Relaxed point defects in La3InS6 (P21212)

Each is one defect in a periodic cell, named by the atoms that it adds and removes. Nearby atoms may have rearranged, and its site needn't be the most stable one. Unless it was free, the lattice is the bulk crystal's, which may come from another functional.

S in place of one In atom (In11La36S73, charge +2, atomic moments summing to 0.6 μB), loosely relaxed in r2SCAN:
120
Lattice="0 0 12.2702 14.0137 0 0 0 17.0011 0" pbc="T T T"
In 7.004 8.495 0.297
In 7.003 0 1.015
S 4.387 0.282 1.042
La 0.445 3.742 1.002
S 5.403 4.121 1.048
La 11.33 6.098 1.022
La 3.475 6.603 0.99
S 8.485 6.688 1.037
S 0.276 6.756 1.02
S 13.744 10.228 1.009
S 5.534 10.31 1.031
La 10.527 10.374 0.972
La 2.691 10.901 1.007
S 8.606 12.86 1.032
La 13.558 13.238 0.958
S 4.546 13.287 1.036
S 9.611 16.728 1.033
S 12.557 1.491 1.087
S 9.475 3.707 1.052
S 1.459 15.5 1.089
La 10.465 1.88 3.048
S 2.45 4.624 3.036
S 5.542 6.985 3.022
In 0 8.504 3.047
S 2.605 8.764 3.05
S 8.473 10.009 3.022
S 11.584 12.307 3.046
S 12.402 14.932 3.031
La 3.569 15.099 3.038
S 7.3 1.721 3.091
La 4.424 2.362 3.105
S 12.41 4.333 3.097
La 7.5 4.765 3.081
S 11.409 8.232 3.059
La 6.509 12.227 3.08
S 1.609 12.666 3.075
La 9.572 14.624 3.083
S 6.693 15.284 3.084
S 1.467 1.827 3.26
S 0.173 0.169 3.777
In 7.004 8.499 4.372
S 12.854 1.22 4.938
S 1.218 15.825 4.919
In 7.015 0.003 5.15
S 4.385 0.251 5.147
S 9.507 3.675 5.137
S 5.414 4.122 5.133
La 11.316 6.09 5.102
La 3.484 6.614 5.09
S 8.48 6.681 5.117
S 0.275 6.773 5.097
S 13.737 10.239 5.092
S 5.53 10.319 5.114
La 10.528 10.373 5.103
La 2.687 10.917 5.086
S 8.603 12.872 5.127
La 13.504 13.236 5.113
S 4.514 13.323 5.138
S 9.646 16.758 5.146
La 0.515 3.808 5.168
S 12.395 4.278 7.11
S 5.543 7.004 7.102
S 11.41 8.215 7.136
In 0.001 8.509 7.14
S 2.605 8.793 7.127
S 8.464 9.994 7.102
S 11.549 12.208 7.131
S 1.621 12.743 7.089
S 7.268 1.734 7.185
S 1.453 1.813 7.189
La 4.299 2.42 7.181
S 2.473 4.806 7.152
La 7.485 4.771 7.175
La 6.534 12.236 7.168
La 9.716 14.579 7.174
La 3.622 15.134 7.239
S 12.566 15.209 7.152
S 6.752 15.275 7.176
La 10.38 1.889 7.261
In -0.001 0.004 8.001
In 7.007 8.498 8.47
S 4.404 0.289 9.23
S 9.455 3.7 9.235
La 0.481 3.751 9.217
S 5.392 4.133 9.213
La 11.327 6.083 9.17
La 3.474 6.639 9.184
S 8.481 6.687 9.215
S 0.258 6.766 9.177
S 13.758 10.24 9.17
S 5.531 10.312 9.204
La 10.539 10.376 9.174
La 2.691 10.919 9.163
S 8.622 12.869 9.211
S 4.554 13.306 9.208
La 13.534 13.259 9.179
S 1.489 15.484 9.249
S 9.611 16.715 9.226
In 7.007 16.998 9.241
S 12.528 1.524 9.256
S 12.391 4.379 11.242
S 2.458 4.795 11.231
S 5.54 6.993 11.215
S 11.413 8.209 11.225
In 0.005 8.495 11.227
S 2.603 8.789 11.225
S 8.465 9.992 11.199
S 11.55 12.197 11.219
S 1.635 12.624 11.217
S 12.554 15.19 11.213
S 7.268 1.732 11.271
S 1.459 1.809 11.265
La 10.477 1.874 11.292
La 4.305 2.428 11.269
La 7.481 4.763 11.269
La 6.525 12.232 11.254
La 9.714 14.572 11.264
La 3.535 15.121 11.283
S 6.743 15.266 11.269
In 14.01 16.987 12.01

La in place of one S atom (In12La37S71, charge +3), loosely relaxed in r2SCAN:
120
Lattice="0 0 12.2702 14.0137 0 0 0 17.0011 0" pbc="T T T"
In 7.072 8.526 0.31
S 4.393 0.272 1.043
S 12.554 1.449 1.025
S 9.453 3.596 1.048
S 5.465 4.095 1.044
La 10.502 10.241 1.025
S 5.525 10.256 1.033
La 2.708 10.798 1.03
S 8.628 12.795 0.994
S 4.49 13.244 0.999
S 1.451 15.455 0.997
S 9.6 16.649 1.039
La 0.554 3.529 1.089
La 11.05 5.974 1.108
La 3.916 6.601 1.074
S 8.367 6.612 1.085
La 13.516 13.278 1.054
In 6.995 16.945 1.057
S 13.823 9.781 1.272
S 12.526 4.437 3.002
S 2.454 4.85 2.976
S 8.434 9.925 3.013
S 11.558 12.154 2.996
S 1.573 12.59 3.028
S 12.512 15.204 3.044
S 1.52 1.736 3.13
S 7.265 1.687 3.087
La 10.49 1.796 3.104
La 4.329 2.384 3.103
S 11.383 8.104 3.095
S 2.632 8.684 3.074
La 6.502 12.211 3.056
La 9.672 14.527 3.067
La 3.522 15.096 3.075
S 6.725 15.233 3.064
La 7.501 4.683 3.151
S 5.672 6.991 3.187
In 13.994 8.615 3.464
In 13.992 16.976 3.874
In 7.1 8.511 4.639
La 10.498 10.384 5.042
S 4.398 0.272 5.132
S 9.516 3.638 5.143
La 0.523 3.719 5.121
S 5.394 4.092 5.147
La 11.324 6.023 5.138
La 3.529 6.609 5.116
S 0.289 6.734 5.146
S 5.511 10.316 5.107
La 2.707 10.929 5.086
S 8.556 12.835 5.085
S 4.537 13.291 5.1
La 13.513 13.306 5.079
S 1.464 15.477 5.147
S 9.603 16.697 5.101
In 6.994 16.979 5.118
S 12.561 1.537 5.153
S 8.522 6.591 5.178
S 13.723 10.309 5.231
S 8.388 9.925 7.039
S 11.396 12.358 7.013
S 5.602 6.984 7.131
S 11.395 8.186 7.138
In 0.009 8.423 7.112
S 2.615 8.79 7.141
La 6.491 12.229 7.143
S 1.686 12.73 7.113
La 9.622 14.626 7.136
S 12.504 15.318 7.097
S 7.3 1.703 7.199
S 1.48 1.816 7.182
La 10.518 1.849 7.214
La 4.336 2.383 7.199
S 12.443 4.338 7.19
La 7.515 4.704 7.204
S 2.498 4.783 7.168
La 3.532 15.118 7.176
S 6.704 15.252 7.172
In -0.001 0.042 7.956
S 13.592 10.6 8.485
In 7.013 8.454 8.604
La 10.454 10.412 9.03
S 0.29 6.804 9.09
La 2.703 10.902 9.144
La 13.486 13.412 9.053
S 4.403 0.277 9.245
La 0.533 3.777 9.193
La 11.342 6.109 9.226
S 8.53 6.629 9.199
La 3.536 6.653 9.184
S 5.522 10.307 9.189
S 8.615 12.822 9.202
S 4.495 13.272 9.246
S 9.612 16.68 9.228
In 6.999 16.977 9.214
S 9.563 3.669 9.3
S 5.371 4.119 9.265
S 1.449 15.524 9.306
S 12.582 1.546 9.356
In 13.667 10.191 10.888
S 5.706 6.993 11.116
S 8.477 9.963 11.144
S 1.528 1.809 11.222
S 11.674 11.994 11.227
La 6.483 12.205 11.248
S 1.396 12.4 11.224
S 12.479 15.142 11.248
S 7.261 1.678 11.277
La 10.413 1.711 11.289
La 4.35 2.385 11.287
La 7.538 4.691 11.253
S 2.751 8.714 11.285
La 9.649 14.544 11.252
La 3.589 15.162 11.275
S 6.74 15.231 11.255
S 12.706 4.715 11.446
S 2.333 5.04 11.421
S 11.399 8.075 11.359
La 0.26 7.4 11.834
In 0.005 16.965 11.899

La in place of one S atom (In12La37S71, charge +5), loosely relaxed in r2SCAN:
120
Lattice="0 0 12.2702 14.0137 0 0 0 17.0011 0" pbc="T T T"
In 7.087 8.546 0.333
La 0.414 3.917 0.8
La 3.614 6.786 0.884
S 4.416 0.25 1.033
S 12.716 1.468 1.041
S 9.481 3.742 0.992
La 11.328 6.142 0.994
S 8.509 6.701 1.029
S 0.38 6.796 1.039
S 5.534 10.292 1.023
S 13.784 10.252 0.979
La 10.564 10.376 0.969
La 2.722 10.922 0.99
S 8.608 12.857 0.996
La 13.549 13.227 0.981
S 4.584 13.289 1.026
S 1.457 15.59 0.992
S 9.667 16.726 1.015
In 7.068 16.962 0.981
S 5.367 4.189 1.076
La 0.568 0.412 2.965
La 10.464 2 2.988
S 1.938 2.962 3.021
S 12.445 4.421 3.031
S 5.56 7.029 3.018
S 11.444 8.246 3.036
In 0.022 8.565 3.025
S 2.637 8.784 3.036
S 8.482 9.988 2.977
S 11.59 12.214 3.024
S 1.64 12.653 3.032
La 9.671 14.519 3.014
S 12.524 15.285 3.008
S 7.461 1.688 3.115
La 4.693 2.244 3.059
La 7.522 4.835 3.073
La 6.549 12.184 3.066
La 3.617 14.991 3.087
S 6.777 15.281 3.095
In 7.06 8.527 4.401
S 12.671 1.67 4.939
S 0.382 6.811 5.033
S 4.308 0.258 5.104
S 9.494 3.743 5.108
S 5.359 4.193 5.053
La 11.321 6.14 5.061
S 8.505 6.707 5.12
S 13.793 10.243 5.094
S 5.529 10.285 5.109
La 10.551 10.398 5.06
La 2.728 10.913 5.084
S 8.624 12.869 5.104
La 13.621 13.159 5.064
S 4.56 13.284 5.135
S 1.35 15.639 5.059
S 9.747 16.709 5.132
In 6.88 16.957 5.148
La 0.475 3.979 5.246
La 3.629 6.816 5.194
In 12.223 16.337 5.159
S 7.297 1.721 7.09
S 1.484 1.918 7.102
La 4.33 2.459 7.145
La 7.481 4.8 7.145
S 2.532 4.882 7.114
S 5.614 7.072 7.136
S 11.463 8.245 7.099
In 0.042 8.522 7.145
S 8.489 9.997 7.083
S 11.585 12.262 7.112
S 1.619 12.677 7.128
S 6.75 15.277 7.138
La 10.448 2.004 7.195
S 12.38 4.392 7.157
S 2.642 8.834 7.155
La 6.521 12.205 7.151
La 9.626 14.543 7.208
La 3.497 15.109 7.153
S 12.598 15.26 7.267
In 0.18 0.102 8.002
In 7.087 8.556 8.57
La 10.567 10.387 9.143
In 7.007 0.046 9.192
S 4.402 0.305 9.182
S 9.458 3.708 9.204
La 0.527 3.839 9.175
S 5.422 4.143 9.192
La 11.32 6.148 9.167
La 3.531 6.683 9.172
S 8.503 6.676 9.2
S 0.298 6.8 9.174
S 13.785 10.245 9.178
S 5.533 10.328 9.199
La 2.728 10.955 9.186
S 8.604 12.856 9.204
La 13.557 13.167 9.226
S 4.559 13.33 9.179
S 9.616 16.752 9.182
S 12.607 1.518 9.265
S 1.444 15.498 9.326
S 8.484 9.993 11.143
S 1.505 1.897 11.198
La 10.453 1.885 11.247
S 12.354 4.392 11.175
La 7.495 4.79 11.247
S 2.526 4.866 11.226
S 5.618 7.068 11.168
S 11.458 8.238 11.228
In 0.043 8.52 11.216
S 2.647 8.82 11.204
La 6.521 12.215 11.238
S 11.563 12.206 11.218
S 1.63 12.67 11.245
La 9.687 14.595 11.23
S 12.535 15.129 11.222
S 6.751 15.275 11.23
S 7.279 1.744 11.265
La 4.338 2.453 11.255
La 3.645 15.133 11.25
In 0.005 0.01 11.551

La in place of one S atom (In12La37S71, charge +4, atomic moments summing to 0.6 μB), loosely relaxed in r2SCAN:
120
Lattice="0 0 12.2702 14.0137 0 0 0 17.0011 0" pbc="T T T"
In 7.057 8.522 0.318
S 4.4 0.275 1.049
S 12.551 1.448 1.015
S 9.456 3.607 1.047
S 5.464 4.1 1.037
S 5.519 10.256 1.041
La 10.459 10.273 1.04
La 2.726 10.825 1.025
S 8.622 12.796 1.004
S 4.487 13.254 0.993
S 1.455 15.465 0.99
S 9.601 16.654 1.039
La 0.554 3.505 1.086
La 11.061 5.974 1.089
La 3.914 6.587 1.08
S 8.383 6.627 1.081
La 13.506 13.325 1.069
In 6.999 16.95 1.063
S 13.835 9.852 1.225
S 12.528 4.447 2.985
S 2.452 4.84 2.969
S 2.566 8.667 3.04
S 8.439 9.916 3.032
S 11.557 12.159 3.006
S 1.567 12.59 3.024
S 12.509 15.22 3.05
S 1.528 1.725 3.128
S 7.272 1.688 3.09
La 10.486 1.789 3.1
La 4.339 2.384 3.108
La 7.498 4.687 3.15
S 11.441 8.119 3.068
La 6.5 12.211 3.064
La 9.668 14.539 3.073
La 3.517 15.104 3.08
S 6.723 15.228 3.068
S 5.665 7.008 3.181
In 13.991 8.592 3.466
In 13.995 16.981 3.887
In 7.091 8.507 4.659
S 4.402 0.267 5.134
S 12.555 1.543 5.149
S 9.517 3.638 5.134
La 0.528 3.704 5.116
S 5.401 4.098 5.148
La 11.329 6.007 5.134
La 3.53 6.589 5.109
S 0.293 6.71 5.14
S 5.502 10.315 5.111
La 10.502 10.385 5.06
La 2.703 10.936 5.081
S 8.572 12.828 5.095
S 4.531 13.29 5.109
La 13.512 13.308 5.079
S 9.604 16.692 5.112
In 6.999 16.973 5.123
S 8.535 6.597 5.168
S 13.722 10.297 5.23
S 1.461 15.471 5.151
S 8.391 9.92 7.045
S 5.61 6.99 7.119
S 11.409 8.179 7.133
In 0.015 8.398 7.085
S 2.609 8.784 7.122
S 11.447 12.311 7.054
S 1.649 12.703 7.115
La 9.638 14.605 7.145
S 12.508 15.307 7.1
S 7.301 1.707 7.198
S 1.483 1.8 7.172
La 10.507 1.842 7.21
La 4.34 2.38 7.194
S 12.442 4.331 7.186
La 7.524 4.708 7.199
S 2.504 4.771 7.161
La 6.494 12.232 7.151
La 3.528 15.119 7.177
S 6.714 15.247 7.175
In 14.011 0.037 7.962
In 7.009 8.456 8.608
S 13.633 10.488 8.643
La 10.439 10.376 9.049
S 0.3 6.763 9.05
La 2.712 10.901 9.13
La 13.483 13.406 9.057
S 4.405 0.277 9.235
La 0.536 3.751 9.179
La 11.336 6.093 9.207
La 3.546 6.648 9.161
S 8.536 6.643 9.211
S 5.523 10.309 9.193
S 8.622 12.817 9.21
S 9.612 16.677 9.226
In 7.002 16.976 9.206
S 9.559 3.672 9.297
S 5.371 4.126 9.263
S 4.484 13.276 9.252
S 1.447 15.51 9.306
S 12.579 1.543 9.354
In 13.612 10.342 11.041
S 5.685 7.003 11.12
S 1.539 1.806 11.212
S 2.688 8.755 11.231
S 8.468 9.959 11.156
S 11.64 12.019 11.239
S 1.369 12.386 11.233
S 12.472 15.15 11.236
S 7.266 1.681 11.273
La 10.408 1.716 11.287
La 4.365 2.372 11.282
La 7.537 4.698 11.252
S 11.479 8.143 11.313
La 6.484 12.211 11.251
La 9.629 14.561 11.257
La 3.601 15.19 11.272
S 6.735 15.235 11.259
S 12.708 4.723 11.437
S 2.317 5.06 11.426
La 0.281 7.342 11.747
In 0.004 16.969 11.888

In in place of one S atom (In13La36S71, charge +1), loosely relaxed in r2SCAN:
120
Lattice="0 0 12.2702 14.0137 0 0 0 17.0011 0" pbc="T T T"
In 6.995 8.5 0.386
S 12.807 1.442 0.934
La 0.484 3.879 0.899
S 1.449 15.658 0.86
La 11.319 6.103 1.027
La 3.494 6.632 1.038
S 0.267 6.813 1.035
S 13.732 10.262 1.047
La 10.505 10.378 1.027
La 2.66 10.936 1.048
S 4.438 0.223 1.095
S 9.535 3.683 1.066
S 5.426 4.157 1.076
S 8.491 6.673 1.061
S 5.5 10.32 1.067
S 8.593 12.873 1.072
S 4.513 13.308 1.081
La 13.484 13.307 1.061
S 9.684 16.73 1.051
In 7.093 16.983 1.071
In 1.733 1.096 1.64
S 8.422 9.977 3.045
S 7.293 1.737 3.092
La 10.62 1.85 3.084
La 4.405 2.414 3.094
S 12.45 4.331 3.06
S 2.406 4.602 3.119
La 7.536 4.754 3.105
S 5.552 6.991 3.056
S 11.399 8.212 3.076
In 13.999 8.544 3.088
S 2.594 8.782 3.092
La 6.508 12.247 3.106
S 11.529 12.193 3.074
S 1.566 12.704 3.088
La 9.734 14.589 3.118
S 12.562 15.216 3.146
S 6.752 15.275 3.114
La 3.487 15.069 3.151
In 0.151 0.081 3.788
In 6.98 8.499 4.465
S 4.357 0.297 5.129
S 9.518 3.685 5.113
S 5.419 4.145 5.143
La 11.314 6.103 5.111
La 3.47 6.619 5.118
S 8.486 6.683 5.146
S 0.26 6.779 5.125
S 13.73 10.239 5.128
S 5.497 10.326 5.145
La 10.502 10.378 5.109
La 2.658 10.932 5.142
S 8.594 12.863 5.141
S 9.62 16.728 5.147
In 7.005 16.999 5.133
S 12.616 1.49 5.243
La 0.445 3.823 5.166
S 4.522 13.304 5.161
La 13.471 13.261 5.157
S 1.4 15.478 5.372
S 1.505 1.888 7.084
S 5.56 7.006 7.119
S 8.429 9.983 7.128
S 7.27 1.732 7.177
La 10.452 1.857 7.188
La 4.336 2.431 7.199
S 12.395 4.376 7.167
S 2.483 4.834 7.172
La 7.506 4.755 7.18
S 11.399 8.225 7.154
In 14.01 8.513 7.18
S 2.602 8.796 7.163
La 6.502 12.229 7.195
S 11.5 12.184 7.178
S 1.587 12.626 7.209
La 9.65 14.583 7.191
La 3.55 15.122 7.228
S 12.464 15.143 7.199
S 6.718 15.282 7.19
In 0.056 16.96 7.476
In 6.994 8.499 8.531
In 7.005 0.017 9.246
S 4.405 0.291 9.243
S 12.636 1.422 9.197
S 9.489 3.691 9.242
La 0.499 3.801 9.156
S 5.413 4.141 9.248
La 11.309 6.122 9.193
La 3.497 6.678 9.204
S 8.467 6.675 9.237
S 0.262 6.795 9.209
S 13.723 10.233 9.224
S 5.501 10.304 9.24
La 10.496 10.375 9.21
La 2.664 10.92 9.227
S 8.576 12.853 9.234
La 13.481 13.23 9.224
S 4.533 13.281 9.245
S 9.605 16.729 9.244
S 1.353 15.589 9.257
S 1.528 1.874 11.002
In 13.908 0.042 11.144
S 12.402 4.393 11.211
S 2.5 4.852 11.244
S 8.427 9.981 11.234
S 7.265 1.723 11.309
La 10.549 1.898 11.282
La 4.311 2.444 11.323
La 7.508 4.746 11.289
S 5.554 7.002 11.257
S 11.4 8.22 11.265
In 14.009 8.535 11.265
S 2.607 8.804 11.28
La 6.503 12.223 11.296
S 11.509 12.182 11.274
S 1.587 12.676 11.281
La 9.646 14.569 11.276
La 3.582 15.117 11.258
S 12.459 15.102 11.253
S 6.737 15.269 11.293

In in place of one S atom (In13La36S71, charge +3), loosely relaxed in r2SCAN:
120
Lattice="0 0 12.2702 14.0137 0 0 0 17.0011 0" pbc="T T T"
In 6.989 8.51 0.323
S 12.688 1.433 0.93
S 1.482 15.379 0.925
S 9.512 3.715 1.049
La 0.382 3.905 0.954
La 11.305 6.137 1.021
La 3.485 6.605 1.02
S 0.267 6.789 1.028
S 13.736 10.222 1.031
La 10.495 10.368 1.01
La 2.678 10.9 1.028
La 13.483 13.191 1.032
S 4.543 13.286 1.049
S 9.689 16.722 1.039
S 4.256 0.33 1.115
S 5.434 4.143 1.065
S 8.487 6.711 1.052
S 5.507 10.306 1.06
S 8.592 12.876 1.057
In 7.127 16.982 1.06
In 1.598 0.75 1.581
La 10.564 1.888 3.048
S 5.541 6.979 3.039
S 8.44 9.983 3.036
S 7.325 1.736 3.072
La 4.503 2.404 3.136
S 12.436 4.346 3.067
S 2.396 4.47 3.069
La 7.549 4.793 3.093
S 11.408 8.213 3.074
In 14.005 8.541 3.082
S 2.596 8.75 3.075
La 6.525 12.219 3.09
S 11.525 12.201 3.064
S 1.595 12.644 3.09
La 9.712 14.582 3.1
La 3.561 14.991 3.128
S 12.573 15.173 3.059
S 6.727 15.302 3.071
In 14.012 0.002 3.798
In 6.986 8.495 4.416
S 4.363 0.294 5.124
S 9.52 3.687 5.124
S 5.445 4.153 5.139
La 11.321 6.108 5.111
La 3.489 6.63 5.108
S 8.496 6.698 5.138
S 0.277 6.774 5.114
S 13.737 10.232 5.124
S 5.508 10.31 5.129
La 10.51 10.377 5.1
La 2.674 10.908 5.128
S 8.587 12.884 5.125
La 13.485 13.229 5.126
S 9.637 16.743 5.123
In 7.016 16.992 5.136
S 12.689 1.537 5.151
La 0.464 3.878 5.213
S 4.54 13.293 5.169
S 1.414 15.552 5.246
S 1.516 1.905 7.148
S 5.556 7.004 7.106
S 11.406 8.215 7.142
S 8.444 9.995 7.111
S 7.293 1.732 7.171
La 10.432 1.863 7.179
La 4.363 2.438 7.181
S 12.407 4.343 7.188
S 2.499 4.831 7.173
La 7.522 4.779 7.179
In 14.012 8.512 7.167
S 2.603 8.78 7.152
La 6.512 12.219 7.181
S 11.513 12.2 7.163
S 1.6 12.682 7.172
La 9.662 14.584 7.173
La 3.576 15.126 7.21
S 12.493 15.16 7.151
S 6.718 15.291 7.182
In 0.077 16.964 7.471
In 7.001 8.509 8.485
In 7.009 0.015 9.233
S 4.393 0.31 9.236
S 12.674 1.449 9.205
S 9.49 3.697 9.22
La 0.519 3.826 9.197
S 5.439 4.149 9.226
La 11.316 6.128 9.186
La 3.502 6.686 9.197
S 8.479 6.7 9.228
S 0.272 6.777 9.201
S 13.735 10.223 9.199
S 5.505 10.298 9.227
La 10.506 10.364 9.187
La 2.672 10.915 9.2
S 8.573 12.874 9.223
La 13.492 13.219 9.201
S 4.54 13.294 9.219
S 9.616 16.735 9.239
S 1.342 15.626 9.279
In 13.779 0.054 11.055
S 12.397 4.383 11.214
S 2.48 4.791 11.233
S 5.542 6.989 11.246
S 11.405 8.216 11.25
In 14.012 8.522 11.244
S 8.438 9.989 11.207
S 11.507 12.166 11.247
S 1.598 12.632 11.248
La 3.573 15.084 11.237
S 7.272 1.727 11.318
La 10.486 1.914 11.277
La 4.4 2.464 11.265
La 7.521 4.788 11.277
S 2.602 8.778 11.259
La 6.505 12.21 11.283
La 9.648 14.558 11.267
S 12.471 15.051 11.27
S 6.701 15.307 11.311
S 1.539 1.771 11.441

In in place of one S atom (In13La36S71, charge -1), loosely relaxed in r2SCAN:
120
Lattice="0 0 12.2702 14.0137 0 0 0 17.0011 0" pbc="T T T"
In 7.042 8.549 0.301
S 4.405 0.277 1.038
La 0.591 3.658 1.023
S 9.521 3.712 1.039
S 5.473 4.091 1.027
La 11.241 6.149 1.026
La 3.801 6.563 0.987
S 8.435 6.665 1.039
In 0.627 6.989 0.969
S 5.503 10.312 1.018
La 10.548 10.418 0.993
S 13.661 10.412 1.029
La 2.596 10.839 0.992
S 8.589 12.882 1.035
S 4.493 13.29 1.041
La 13.511 13.281 1.008
S 9.613 16.705 1.036
In 7 16.979 1.039
S 12.573 1.5 1.058
S 1.445 15.515 1.072
S 12.498 4.477 2.998
S 2.518 4.774 3.035
S 2.642 8.734 2.979
S 8.401 10.036 3.008
S 7.296 1.712 3.081
S 1.511 1.778 3.091
La 10.492 1.853 3.084
La 4.342 2.396 3.101
La 7.519 4.738 3.103
S 5.635 6.988 3.116
S 11.15 8.22 3.129
La 6.467 12.241 3.066
S 11.505 12.241 3.08
S 1.596 12.652 3.074
La 9.675 14.58 3.092
La 3.508 15.119 3.098
S 12.521 15.202 3.07
S 6.728 15.263 3.083
In 13.803 8.526 3.151
In 0.001 16.993 3.807
In 7.067 8.524 4.494
S 4.403 0.274 5.137
S 12.565 1.532 5.124
S 9.508 3.676 5.113
La 0.51 3.768 5.098
S 5.425 4.108 5.128
La 11.335 6.087 5.119
La 3.47 6.63 5.065
S 13.708 10.217 5.104
S 5.509 10.318 5.119
La 10.489 10.394 5.086
La 2.67 10.876 5.058
S 8.573 12.873 5.125
S 4.514 13.296 5.133
La 13.514 13.257 5.103
S 9.615 16.717 5.129
In 7.007 16.995 5.131
S 8.489 6.638 5.155
S 0.251 6.723 5.182
S 1.441 15.498 5.18
S 1.47 1.809 7.149
S 2.508 4.777 7.129
S 5.549 6.981 7.116
S 11.384 8.22 7.145
In 14.011 8.443 7.127
S 2.611 8.79 7.123
S 8.404 9.963 7.086
S 11.522 12.216 7.139
S 1.598 12.607 7.131
S 7.288 1.72 7.178
La 10.514 1.88 7.19
La 4.307 2.411 7.175
S 12.403 4.318 7.154
La 7.505 4.734 7.174
La 6.491 12.242 7.159
La 9.685 14.577 7.168
La 3.521 15.12 7.186
S 12.527 15.209 7.156
S 6.734 15.271 7.17
In 0 0.008 7.907
In 6.975 8.459 8.532
S 0.271 6.72 9.057
S 4.403 0.274 9.216
La 0.52 3.766 9.194
S 5.426 4.116 9.215
La 11.359 6.099 9.191
La 3.457 6.637 9.184
S 8.509 6.647 9.157
S 13.711 10.219 9.15
S 5.532 10.332 9.187
La 10.485 10.361 9.163
La 2.685 10.884 9.199
S 8.578 12.867 9.198
La 13.518 13.248 9.183
S 4.518 13.3 9.215
S 1.441 15.492 9.248
S 9.618 16.707 9.221
In 7.007 16.991 9.213
S 12.574 1.519 9.295
S 9.533 3.682 9.26
S 5.686 7.014 11.094
In 13.848 8.544 11.101
S 1.513 1.774 11.219
La 4.344 2.401 11.248
La 7.54 4.736 11.236
S 2.504 4.781 11.231
S 11.152 8.226 11.188
S 2.73 8.788 11.224
S 8.416 10.074 11.196
S 11.511 12.222 11.182
S 1.594 12.646 11.21
S 12.516 15.196 11.219
S 7.297 1.709 11.261
La 10.479 1.825 11.286
S 12.549 4.531 11.332
La 6.464 12.254 11.26
La 9.674 14.562 11.252
La 3.508 15.123 11.279
S 6.728 15.266 11.261
In 14.011 16.992 11.944

In in place of one S atom (In13La36S71, charge +2, atomic moments summing to 0.6 μB), loosely relaxed in r2SCAN:
120
Lattice="0 0 12.2702 14.0137 0 0 0 17.0011 0" pbc="T T T"
In 6.991 8.511 0.382
La 0.45 3.9 0.939
S 1.446 15.572 0.888
S 12.767 1.434 0.964
La 11.323 6.117 1.037
La 3.498 6.633 1.032
S 0.273 6.81 1.038
S 13.728 10.247 1.042
La 10.493 10.373 1.023
La 2.66 10.929 1.036
La 13.478 13.255 1.048
S 9.681 16.727 1.048
S 4.374 0.288 1.084
S 9.527 3.701 1.056
S 5.436 4.155 1.067
S 8.494 6.69 1.056
S 5.493 10.321 1.068
S 8.583 12.873 1.062
S 4.52 13.308 1.066
In 7.095 16.996 1.06
In 1.656 0.969 1.664
S 8.419 9.976 3.043
S 7.304 1.743 3.083
La 10.583 1.875 3.072
La 4.441 2.425 3.109
S 12.454 4.339 3.075
S 2.409 4.575 3.102
La 7.546 4.774 3.102
S 5.555 6.995 3.05
S 11.403 8.215 3.08
In 14.001 8.546 3.09
S 2.595 8.778 3.086
La 6.51 12.238 3.101
S 11.516 12.188 3.073
S 1.574 12.685 3.087
La 9.698 14.582 3.111
La 3.52 15.041 3.139
S 12.535 15.173 3.114
S 6.727 15.293 3.093
In 0.019 0.013 3.809
In 6.983 8.499 4.467
In 7.006 0 5.131
S 4.352 0.301 5.118
S 9.522 3.684 5.128
S 5.438 4.155 5.14
La 11.321 6.106 5.117
La 3.481 6.63 5.116
S 8.495 6.688 5.146
S 0.267 6.78 5.128
S 13.73 10.239 5.13
S 5.495 10.324 5.139
La 10.493 10.37 5.109
La 2.66 10.929 5.14
S 8.584 12.87 5.141
La 13.471 13.241 5.148
S 9.625 16.736 5.138
S 12.646 1.52 5.211
La 0.465 3.854 5.199
S 4.525 13.306 5.161
S 1.402 15.515 5.307
S 1.514 1.895 7.125
S 5.566 7.013 7.116
S 8.425 9.983 7.128
S 7.286 1.734 7.172
La 10.454 1.858 7.196
La 4.354 2.438 7.178
S 12.415 4.359 7.187
S 2.495 4.834 7.18
La 7.523 4.763 7.181
S 11.402 8.219 7.156
In 14.01 8.515 7.182
S 2.602 8.795 7.164
La 6.5 12.227 7.189
S 11.499 12.192 7.172
S 1.586 12.658 7.195
La 9.656 14.586 7.186
La 3.557 15.129 7.218
S 12.478 15.156 7.176
S 6.715 15.291 7.184
In 0.064 16.967 7.503
In 6.995 8.502 8.543
In 7.01 0.021 9.236
S 4.401 0.306 9.233
S 12.666 1.427 9.225
S 9.504 3.693 9.238
La 0.527 3.799 9.202
S 5.431 4.154 9.225
La 11.327 6.121 9.198
La 3.502 6.687 9.206
S 8.485 6.683 9.233
S 0.274 6.786 9.211
S 13.729 10.233 9.217
S 5.497 10.309 9.237
La 10.495 10.37 9.203
La 2.664 10.927 9.218
S 8.57 12.863 9.229
La 13.476 13.231 9.216
S 4.531 13.296 9.232
S 9.613 16.732 9.241
S 1.353 15.604 9.274
In 13.876 0.031 11.145
S 1.541 1.844 11.224
S 12.408 4.384 11.227
S 2.5 4.832 11.25
S 8.424 9.982 11.222
La 3.578 15.115 11.249
S 7.282 1.731 11.306
La 10.534 1.899 11.287
La 4.376 2.464 11.273
La 7.522 4.767 11.277
S 5.559 7.006 11.25
S 11.403 8.217 11.265
In 14.011 8.531 11.258
S 2.605 8.799 11.271
La 6.498 12.222 11.29
S 11.501 12.175 11.266
S 1.583 12.669 11.268
La 9.639 14.567 11.271
S 12.455 15.083 11.261
S 6.719 15.292 11.297
